Relaxed point defects in La2WN3 (C2/m)

Each is one defect in a periodic cell, named by the atoms that it adds and removes. Nearby atoms may have rearranged, and its site needn't be the most stable one. Unless it was free, the lattice is the bulk crystal's, which may come from another functional.

One N vacancy (La24N35W12, net moment 0.9 μB), relaxed in r2SCAN:
71
Lattice="7.5526 6.6136 5.1954 -15.1053 0 -10.3908 -16.0179 0 0.2525" pbc="T T T"
N -15.266 0.088 -7.758
N -20.68 0 -7.639
N -11.431 2.046 -6.457
La -16.669 4.62 -6.454
La -11.34 4.627 -6.544
La -19.36 2.004 -6.399
N -16.752 2.049 -6.379
La -14.017 2.009 -6.392
La -22.019 4.61 -6.424
N -14.095 4.569 -6.406
La -24.68 1.996 -6.31
N -22.102 2.048 -6.275
N -24.77 4.579 -6.256
N -19.472 4.595 -6.285
W -11.152 0.002 -6.164
W -16.49 0.011 -6.076
W -21.827 0.007 -5.999
N -12.892 0.006 -5.108
N -10.228 6.609 -5.147
N -18.223 0.002 -5.034
W -6.618 6.43 -4.186
W -9.293 0.001 -4.142
W -11.967 6.597 -4.103
W -19.962 0.017 -3.981
W -17.296 6.6 -4.024
N -9.037 2.049 -3.86
N -6.384 4.556 -3.929
La -6.442 1.973 -3.815
N -14.36 2.075 -3.784
N -11.71 4.574 -3.808
La -9.168 4.608 -3.783
N -19.707 2.047 -3.692
La -17.108 1.994 -3.66
La -11.762 1.988 -3.732
N -17.047 4.564 -3.731
La -14.453 4.637 -3.685
La -19.743 4.614 -3.613
N -5.116 0.006 -2.58
N -15.776 0.001 -2.416
N -18.451 6.612 -2.359
La -14.428 1.97 -1.255
La -3.801 1.995 -1.334
La -6.464 4.612 -1.266
La -9.125 1.995 -1.247
N -6.543 2.047 -1.21
La -11.81 4.622 -1.191
N -9.17 4.609 -1.223
N -3.87 4.569 -1.246
N -17.23 2 -1.069
N -11.874 2.047 -1.115
La -17.135 4.618 -1.116
N -14.539 4.537 -1.048
W -6.274 0.01 -0.919
W -16.952 0.023 -0.756
W -11.599 0.006 -0.84
N 0 6.608 0.008
N -8.015 0.008 0.13
N -13.38 0.081 0.272
W -7.082 6.589 1.13
N -1.463 4.543 1.332
N -4.127 2.049 1.396
La -1.633 1.975 1.444
N -6.813 4.559 1.397
La 1.122 4.73 1.398
La -6.897 1.986 1.504
N -9.521 2.074 1.463
N -12.167 4.575 1.505
La -4.212 4.629 1.456
La -12.126 1.999 1.583
La -9.571 4.634 1.552
N -2.898 6.605 2.713
